Relaxed structures from a DFT study of these cases:
- the reaction Zr(OiPr)2* + F* + iPrOH(g) → Zr(OiPr)3* + HF(g) at a top Zr atom (originally bonded to 6 F) on β-ZrF4(100)
- the reaction Zr(OiPr)3* + F* → Zr vacancy + ZrF(OiPr)3(g) at a top Zr atom (originally bonded to 6 F) on β-ZrF4(100)
- the reaction Zr* + 4 F* → Zr vacancy + ZrF4(g) at a top Zr atom (originally bonded to 6 F) on β-ZrF4(100)
- the reaction Zr* + 4 F* + 3 iPrOH(g) → Zr vacancy + ZrF(OiPr)3(g) + 3 HF(g) at a top Zr atom (originally bonded to 6 F) on β-ZrF4(100)
- the etch reaction ZrF4(s) + 3 iPrOH(g) → ZrF(OiPr)3(g) + 3 HF(g) of bulk ZrF4 (C2/c)
- a top Zr atom (originally bonded to 6 F) carrying 2 OiPr (the surface has 2 F fewer) on β-ZrF4(100)
- a top Zr atom (originally bonded to 6 F) carrying 3 OiPr (the surface has 3 F fewer) on β-ZrF4(100)

They can include metastable forms and reference structures, such as a clean host or a free molecule. Learned potentials proposed many of the starting structures, and made any amorphous part.

A slab (C9F125H21O3Zr32), relaxed in r2SCAN+rVV10 with the first 54 atoms held:
190
Lattice="12.5928 0 0 3.1541 12.1914 0 0 0 32.5" pbc="T T F"
F 8.293 0.229 6.013
F 3.203 1.425 6
F 3.574 6.325 6.014
F 11.076 7.521 6
F 10.513 4.226 6.604
F 6.764 6.041 6.618
F 5.794 10.322 6.604
F 14.638 12.137 6.618
F 1.495 4.386 6.896
F 9.369 10.482 6.896
F 5.878 0.895 7.079
F 13.751 6.991 7.079
F 4.005 3.724 7.285
F 11.879 9.819 7.285
Zr 4.113 1.719 7.613
Zr 2.83 5.574 7.57
Zr 11.987 7.815 7.613
Zr 10.704 11.67 7.57
F 10.845 2.102 8.087
F 6.126 8.197 8.088
F 8.74 5.354 8.188
F 4.021 11.45 8.188
F 11.486 5.972 8.32
F 6.767 12.068 8.32
F 4.787 5.819 8.4
F 12.66 11.915 8.4
Zr 11.532 0.152 8.48
Zr 10.416 4.125 8.471
Zr 6.812 6.248 8.48
Zr 5.697 10.221 8.471
F 7.436 0.999 9.049
F 2.662 2.151 9
F 2.717 7.094 9.049
F 10.536 8.247 9.001
F 0.376 1.393 9.327
F 5.309 2.244 9.284
F 8.855 3.015 9.265
F 12.305 3.808 9.312
F 6.688 4.335 9.289
F 8.249 7.488 9.327
F 13.182 8.34 9.285
F 4.135 9.111 9.265
F 7.586 9.904 9.312
F 14.561 10.431 9.289
F 2.225 4.56 9.396
F 10.1 10.656 9.396
F 10.72 0.757 10.428
Zr 7.088 2.545 10.386
Zr 1.327 2.974 10.4
F 10.132 5.055 10.414
F 6.001 6.853 10.428
Zr 2.369 8.641 10.386
Zr 9.201 9.069 10.4
F 5.413 11.15 10.414
F 1.827 1.188 11.446
F 9.71 7.289 11.444
F 6.216 0.955 11.45
F 8.642 1.648 11.494
F 3.097 3.328 11.484
F 5.622 3.48 11.546
F 8.024 4.058 11.47
F 14.094 7.056 11.459
F 3.921 7.742 11.487
F 10.971 9.445 11.479
F 13.488 9.585 11.528
F 3.302 10.156 11.471
F 12.282 2.453 11.56
F 13.392 4.632 11.558
F 7.562 8.553 11.557
F 8.682 10.738 11.55
Zr 9.386 5.39 12.335
Zr 4.664 11.486 12.348
F 12.21 0.1 12.4
Zr 10.612 1.468 12.372
F 10.293 3.487 12.367
F 7.494 6.196 12.388
Zr 5.877 7.565 12.372
F 5.57 9.587 12.367
F 5.09 5.689 12.754
F 11.395 5.68 12.764
F 6.673 11.781 12.77
F 12.961 11.788 12.752
F 2.694 5.175 13.095
F 12.499 7.886 13.148
Zr 12.184 9.908 13.149
F 10.569 11.274 13.15
F 4.611 1.791 13.15
Zr 4.297 3.815 13.159
Zr 13.407 5.984 13.178
Zr 8.685 12.087 13.165
F 9.394 6.741 13.947
F 1.521 0.665 13.962
F 6.893 1.26 14
F 9.307 1.804 13.988
F 2.659 2.833 14.044
F 8.681 4.327 14.049
F 4.562 7.91 13.984
F 10.529 8.914 13.989
F 14.135 9.735 14.012
F 11.813 1.919 14.084
F 6.237 3.66 14.055
F 13.097 4.068 14.102
F 2.174 7.309 14.057
F 7.082 8.022 14.053
F 8.362 10.168 14.05
F 3.956 10.441 14.055
F 4.816 0.217 15.108
Zr 7.828 2.748 15.126
F 4.136 4.609 15.076
F 12.658 6.301 15.097
Zr 8.864 8.39 15.099
F 12.079 10.642 15.09
Zr 0.988 2.281 15.167
Zr 3.081 8.869 15.163
F 7.977 6.777 16.086
F 12.754 0.654 16.16
F 8.213 0.931 16.19
F 2.63 1.437 16.236
F 6.064 2.266 16.223
F 10.444 7.531 16.221
F 13.892 8.322 16.213
F 4.897 9.19 16.202
F 9.798 9.984 16.162
F 9.584 3.044 16.258
F 1.905 3.867 16.265
F 3.504 7.089 16.274
F 7.453 4.268 16.47
F 7.545 9.18 16.524
F 2.69 10.35 16.501
F 12.22 2.987 16.646
Zr 4.529 1.173 17.033
Zr 3.37 5.153 17.025
Zr 12.349 7.211 17.032
Zr 11.233 11.195 17.007
F 5.407 5.554 17.062
F 11.412 5.35 17.155
F 6.736 11.497 17.27
F 13.197 11.686 17.255
F 9.359 12.147 17.309
F 4.092 3.205 17.386
F 14.064 6.032 17.367
F 11.932 9.241 17.366
Zr 7.32 5.861 17.907
Zr 6.083 9.66 17.881
Zr 10.752 3.529 17.97
Zr 15.213 12.017 18.068
F 6.036 7.649 18.193
F 9.096 4.664 18.305
F 4.422 10.637 18.323
H 8.034 1.982 18.504
F 8.5 7.182 18.643
O 10.655 1.611 18.672
O 0.75 1.076 18.798
F 4.552 1.144 18.923
F 3.516 5.403 18.889
F 12.256 7.166 18.915
F 11.069 11.136 18.896
H 14.726 8.443 18.985
H 1.397 3.598 19.066
F 6.661 4.968 19.445
C 8.373 1.995 19.544
H 2.891 2.704 19.454
H 9.494 0.18 19.57
F 11.501 4.128 19.609
F 6.82 9.87 19.607
O 14.7 10.973 19.563
C 9.677 1.238 19.722
C 1.89 2.953 19.797
H 3.665 8.714 19.845
H 8.438 3.031 19.885
C 1.067 1.705 20.042
C 2.583 8.648 19.96
H 7.595 1.512 20.137
H 12.537 9.451 20.103
H 2.713 0.388 20.496
H 12.716 2.01 20.502
C 14.596 9.933 20.532
H 2.365 7.801 20.611
H 1.985 3.531 20.718
C 1.771 0.708 20.944
C 13.146 9.775 20.947
C 10.262 1.444 21.102
H 4.3 12.019 21.105
H 11.132 0.807 21.258
H 10.538 2.485 21.271
H 12.745 10.716 21.325
H 15.195 10.247 21.398
H 13.066 9.025 21.735
H 9.507 1.167 21.842
H 1.988 1.16 21.914

A slab (C9F125H21O3Zr32), relaxed in r2SCAN+rVV10 with the first 54 atoms held:
190
Lattice="12.5928 0 0 3.1541 12.1914 0 0 0 32.5" pbc="T T F"
F 8.293 0.229 6.013
F 3.203 1.425 6
F 3.574 6.325 6.014
F 11.076 7.521 6
F 10.513 4.226 6.604
F 6.764 6.041 6.618
F 5.794 10.322 6.604
F 14.638 12.137 6.618
F 1.495 4.386 6.896
F 9.369 10.482 6.896
F 5.878 0.895 7.079
F 13.751 6.991 7.079
F 4.005 3.724 7.285
F 11.879 9.819 7.285
Zr 4.113 1.719 7.613
Zr 2.83 5.574 7.57
Zr 11.987 7.815 7.613
Zr 10.704 11.67 7.57
F 10.845 2.102 8.087
F 6.126 8.197 8.088
F 8.74 5.354 8.188
F 4.021 11.45 8.188
F 11.486 5.972 8.32
F 6.767 12.068 8.32
F 4.787 5.819 8.4
F 12.66 11.915 8.4
Zr 11.532 0.152 8.48
Zr 10.416 4.125 8.471
Zr 6.812 6.248 8.48
Zr 5.697 10.221 8.471
F 7.436 0.999 9.049
F 2.662 2.151 9
F 2.717 7.094 9.049
F 10.536 8.247 9.001
F 0.376 1.393 9.327
F 5.309 2.244 9.284
F 8.855 3.015 9.265
F 12.305 3.808 9.312
F 6.688 4.335 9.289
F 8.249 7.488 9.327
F 13.182 8.34 9.285
F 4.135 9.111 9.265
F 7.586 9.904 9.312
F 14.561 10.431 9.289
F 2.225 4.56 9.396
F 10.1 10.656 9.396
F 10.72 0.757 10.428
Zr 7.088 2.545 10.386
Zr 1.327 2.974 10.4
F 10.132 5.055 10.414
F 6.001 6.853 10.428
Zr 2.369 8.641 10.386
Zr 9.201 9.069 10.4
F 5.413 11.15 10.414
F 9.704 7.288 11.446
F 6.22 0.969 11.473
F 1.828 1.195 11.451
F 8.644 1.644 11.49
F 3.108 3.336 11.465
F 5.615 3.483 11.535
F 8.025 4.052 11.472
F 14.098 7.061 11.474
F 3.924 7.742 11.488
F 10.974 9.429 11.477
F 13.493 9.58 11.541
F 3.304 10.154 11.467
F 8.673 10.746 11.536
F 12.278 2.46 11.559
F 13.404 4.639 11.557
F 7.561 8.556 11.556
Zr 9.385 5.394 12.345
Zr 4.662 11.485 12.343
F 12.212 0.102 12.381
Zr 10.607 1.467 12.367
F 10.291 3.488 12.382
F 7.495 6.195 12.377
Zr 5.885 7.563 12.372
F 5.571 9.585 12.374
F 5.101 5.684 12.762
F 11.396 5.691 12.762
F 6.669 11.789 12.758
F 12.973 11.784 12.756
Zr 4.295 3.81 13.145
F 2.703 5.186 13.108
F 10.572 11.272 13.1
F 4.626 1.788 13.184
Zr 13.405 5.986 13.186
F 12.503 7.886 13.169
Zr 12.179 9.909 13.156
Zr 8.678 12.07 13.17
F 1.498 0.642 13.97
F 9.279 1.789 13.982
F 2.625 2.832 13.966
F 6.26 3.62 14.017
F 8.664 4.326 14.045
F 9.384 6.746 13.959
F 4.556 7.894 13.981
F 10.53 8.925 14
F 14.132 9.726 14.045
F 8.373 10.161 14.03
F 3.947 10.427 14.041
F 6.89 1.183 14.078
F 11.8 1.91 14.074
F 13.083 4.082 14.069
F 2.165 7.297 14.099
F 7.083 8.01 14.054
F 4.767 0.167 15.113
Zr 0.984 2.296 15.135
Zr 7.81 2.733 15.118
F 4.182 4.562 15.077
F 12.639 6.299 15.128
Zr 8.856 8.409 15.134
F 12.063 10.688 15.08
Zr 3.111 8.858 15.16
F 7.995 6.795 16.134
F 12.747 0.747 16.228
F 2.64 1.484 16.166
F 6.027 2.252 16.21
F 9.608 3.111 16.175
F 1.957 3.883 16.2
F 10.479 7.56 16.214
F 4.93 9.2 16.176
F 9.833 9.991 16.182
F 8.25 0.998 16.299
F 3.527 7.078 16.288
F 13.922 8.365 16.254
F 12.254 3.201 16.501
F 7.444 4.264 16.455
F 7.527 9.247 16.474
F 2.796 10.374 16.505
Zr 4.493 1.131 17.022
Zr 3.391 5.128 17.022
Zr 12.371 7.256 17.042
Zr 11.266 11.229 17.029
F 5.41 5.54 17.12
F 6.475 11.529 17.243
F 13.26 11.581 17.233
F 11.287 5.434 17.268
F 14.053 6.013 17.329
F 9.327 12.122 17.288
F 4.081 3.173 17.423
F 11.932 9.262 17.426
Zr 10.762 3.567 17.865
Zr 7.379 5.789 17.935
Zr 6.032 9.66 17.937
F 10.944 1.598 18.11
Zr 15.316 11.898 18.099
F 6.27 7.641 18.155
F 8.959 4.303 18.431
F 8.763 6.905 18.639
O 0.978 0.831 18.794
H 2.762 7.798 18.76
O 4.226 10.082 18.767
F 4.498 1.062 18.909
F 3.452 5.356 18.897
F 12.329 7.172 18.926
F 11.174 11.325 18.915
H 14.295 9.21 19.012
H 1.355 3.388 19.075
F 7.241 9.955 19.368
F 6.591 5.147 19.533
C 2.459 8.57 19.47
H 2.909 2.673 19.569
F 11.501 3.821 19.59
C 1.866 2.811 19.849
O 14.424 11.638 19.752
H 9.166 1.1 19.904
C 3.662 9.36 19.93
C 1.179 1.476 20.061
H 4.933 7.591 20.052
H 14.583 8.065 20.316
H 2.946 0.336 20.535
H 12.78 1.653 20.495
C 4.684 8.484 20.627
H 3.353 10.149 20.61
H 12.733 10.982 20.666
C 9.695 0.923 20.839
H 1.836 3.405 20.764
C 13.501 11.743 20.836
H 5.593 9.033 20.878
C 1.975 0.561 20.975
H 10.442 1.706 20.99
H 4.594 11.818 21.149
H 8.966 0.979 21.648
H 4.244 8.139 21.564
H 2.138 1.046 21.94
H 14.617 10.454 22.185
C 14.211 11.465 22.15
H 15.024 12.178 22.305
H 13.504 11.567 22.974

A slab (C9F125H21O3Zr32), relaxed in r2SCAN+rVV10 with the first 54 atoms held:
190
Lattice="12.5928 0 0 3.1541 12.1914 0 0 0 32.5" pbc="T T F"
F 8.293 0.229 6.013
F 3.203 1.425 6
F 3.574 6.325 6.014
F 11.076 7.521 6
F 10.513 4.226 6.604
F 6.764 6.041 6.618
F 5.794 10.322 6.604
F 14.638 12.137 6.618
F 1.495 4.386 6.896
F 9.369 10.482 6.896
F 5.878 0.895 7.079
F 13.751 6.991 7.079
F 4.005 3.724 7.285
F 11.879 9.819 7.285
Zr 4.113 1.719 7.613
Zr 2.83 5.574 7.57
Zr 11.987 7.815 7.613
Zr 10.704 11.67 7.57
F 10.845 2.102 8.087
F 6.126 8.197 8.088
F 8.74 5.354 8.188
F 4.021 11.45 8.188
F 11.486 5.972 8.32
F 6.767 12.068 8.32
F 4.787 5.819 8.4
F 12.66 11.915 8.4
Zr 11.532 0.152 8.48
Zr 10.416 4.125 8.471
Zr 6.812 6.248 8.48
Zr 5.697 10.221 8.471
F 7.436 0.999 9.049
F 2.662 2.151 9
F 2.717 7.094 9.049
F 10.536 8.247 9.001
F 0.376 1.393 9.327
F 5.309 2.244 9.284
F 8.855 3.015 9.265
F 12.305 3.808 9.312
F 6.688 4.335 9.289
F 8.249 7.488 9.327
F 13.182 8.34 9.285
F 4.135 9.111 9.265
F 7.586 9.904 9.312
F 14.561 10.431 9.289
F 2.225 4.56 9.396
F 10.1 10.656 9.396
F 10.72 0.757 10.428
Zr 7.088 2.545 10.386
Zr 1.327 2.974 10.4
F 10.132 5.055 10.414
F 6.001 6.853 10.428
Zr 2.369 8.641 10.386
Zr 9.201 9.069 10.4
F 5.413 11.15 10.414
F 9.702 7.286 11.445
F 6.229 0.969 11.474
F 1.827 1.195 11.452
F 8.646 1.646 11.49
F 3.106 3.334 11.469
F 5.614 3.487 11.531
F 8.025 4.053 11.472
F 14.096 7.06 11.472
F 3.923 7.742 11.489
F 10.974 9.425 11.476
F 13.491 9.578 11.541
F 3.303 10.155 11.467
F 8.673 10.746 11.536
F 12.278 2.46 11.558
F 13.403 4.64 11.553
F 7.56 8.556 11.556
Zr 9.384 5.393 12.346
Zr 4.662 11.485 12.343
F 12.213 0.103 12.38
Zr 10.608 1.466 12.367
F 10.29 3.487 12.383
F 7.493 6.195 12.379
Zr 5.883 7.564 12.373
F 5.57 9.587 12.373
F 5.101 5.686 12.764
F 11.396 5.69 12.763
F 6.669 11.791 12.751
F 12.974 11.783 12.752
Zr 4.299 3.809 13.145
F 2.703 5.181 13.107
F 10.573 11.27 13.094
F 4.634 1.788 13.167
Zr 13.408 5.985 13.184
F 12.504 7.885 13.174
Zr 12.178 9.908 13.156
Zr 8.678 12.07 13.169
F 1.497 0.644 13.973
F 9.276 1.783 13.983
F 2.642 2.825 13.983
F 6.269 3.609 14.013
F 8.668 4.324 14.049
F 9.38 6.748 13.956
F 4.558 7.904 13.986
F 10.531 8.926 14.002
F 14.129 9.73 14.042
F 8.374 10.167 14.036
F 3.944 10.434 14.042
F 6.888 1.163 14.105
F 11.797 1.908 14.077
F 13.089 4.07 14.061
F 2.171 7.298 14.09
F 7.082 8.016 14.053
F 4.728 0.183 15.096
Zr 0.982 2.294 15.141
Zr 7.819 2.728 15.125
F 4.191 4.575 15.071
F 12.644 6.283 15.123
Zr 8.851 8.407 15.135
F 12.07 10.703 15.081
Zr 3.105 8.868 15.163
F 7.982 6.795 16.132
F 12.723 0.748 16.236
F 2.621 1.479 16.185
F 6.029 2.264 16.204
F 9.622 3.111 16.177
F 1.958 3.891 16.191
F 10.47 7.539 16.205
F 13.928 8.346 16.237
F 4.917 9.223 16.188
F 9.83 9.971 16.177
F 8.27 1.004 16.325
F 3.535 7.087 16.287
F 12.26 3.193 16.518
F 7.458 4.261 16.463
F 7.517 9.25 16.479
F 2.764 10.382 16.51
Zr 4.496 1.142 17.005
Zr 3.394 5.138 17.011
Zr 12.368 7.246 17.03
Zr 11.254 11.214 17.026
F 5.419 5.543 17.111
F 9.324 12.125 17.214
F 11.285 5.427 17.266
F 14.056 6.012 17.328
F 6.496 11.536 17.279
F 4.083 3.184 17.4
F 11.947 9.242 17.368
F 13.231 11.563 17.364
Zr 10.765 3.567 17.876
Zr 7.38 5.79 17.935
Zr 6.027 9.663 17.948
Zr 15.338 11.914 18.13
F 10.926 1.599 18.159
F 6.268 7.646 18.155
F 8.966 4.304 18.443
F 8.764 6.909 18.633
O 1.034 0.864 18.735
H 2.663 7.879 18.68
O 4.21 10.106 18.771
F 4.599 1.097 18.89
F 3.468 5.383 18.885
F 12.317 7.172 18.915
F 10.988 11.123 18.887
H 14.241 9.313 18.992
H 1.426 3.421 19.092
C 2.388 8.632 19.42
F 7.203 9.943 19.407
H 3.009 2.699 19.48
F 6.592 5.148 19.533
F 11.534 3.81 19.592
C 1.98 2.815 19.812
C 3.618 9.359 19.909
O 14.54 11.772 19.858
C 1.307 1.473 20.009
H 4.813 7.536 19.96
H 8.994 0.752 20.127
H 14.495 8.115 20.248
H 3.104 0.341 20.405
H 12.937 1.65 20.496
C 4.606 8.418 20.567
H 3.335 10.13 20.62
H 1.993 3.369 20.752
H 5.539 8.918 20.833
C 2.133 0.527 20.862
C 9.343 0.203 21.001
H 12.078 11.39 20.959
H 4.774 11.764 20.989
C 10.853 0.161 21.052
H 11.226 1.191 21.106
H 4.157 8.06 21.494
H 8.965 0.706 21.893
H 2.297 0.962 21.85
H 14.163 10.545 22.216
H 3.001 11.596 22.328
C 14.506 11.581 22.262
H 14.106 12.03 23.172

A molecule (C9FH21O3Zr), relaxed in r2SCAN+rVV10:
35
C9FH21O3Zr
Zr 0.942 0.172 -1.517
F 1.897 0.346 -3.191
O 0.92 -1.678 -0.981
C 0.703 -2.931 -0.375
C 0.795 -2.79 1.135
C -0.639 -3.485 -0.821
H 1.5 -3.604 -0.72
H 0.681 -3.759 1.624
H 0.004 -2.126 1.495
H 1.758 -2.366 1.421
H -1.443 -2.825 -0.488
H -0.808 -4.478 -0.399
H -0.68 -3.559 -1.908
O 1.822 1.224 -0.165
C 2.281 1.88 0.994
C 2.622 0.854 2.061
C 1.232 2.873 1.466
H 3.193 2.427 0.719
H 1.724 0.302 2.347
H 3.36 0.144 1.685
H 3.029 1.34 2.95
H 0.319 2.344 1.748
H 1.59 3.432 2.332
H 0.99 3.58 0.672
O -0.866 0.797 -1.744
C -2.213 1.186 -1.607
C -3.051 -0.016 -1.206
C -2.316 2.319 -0.6
H -2.55 1.547 -2.588
H -4.108 0.25 -1.147
H -2.732 -0.382 -0.227
H -2.936 -0.821 -1.932
H -1.989 1.974 0.383
H -3.346 2.673 -0.518
H -1.684 3.156 -0.9
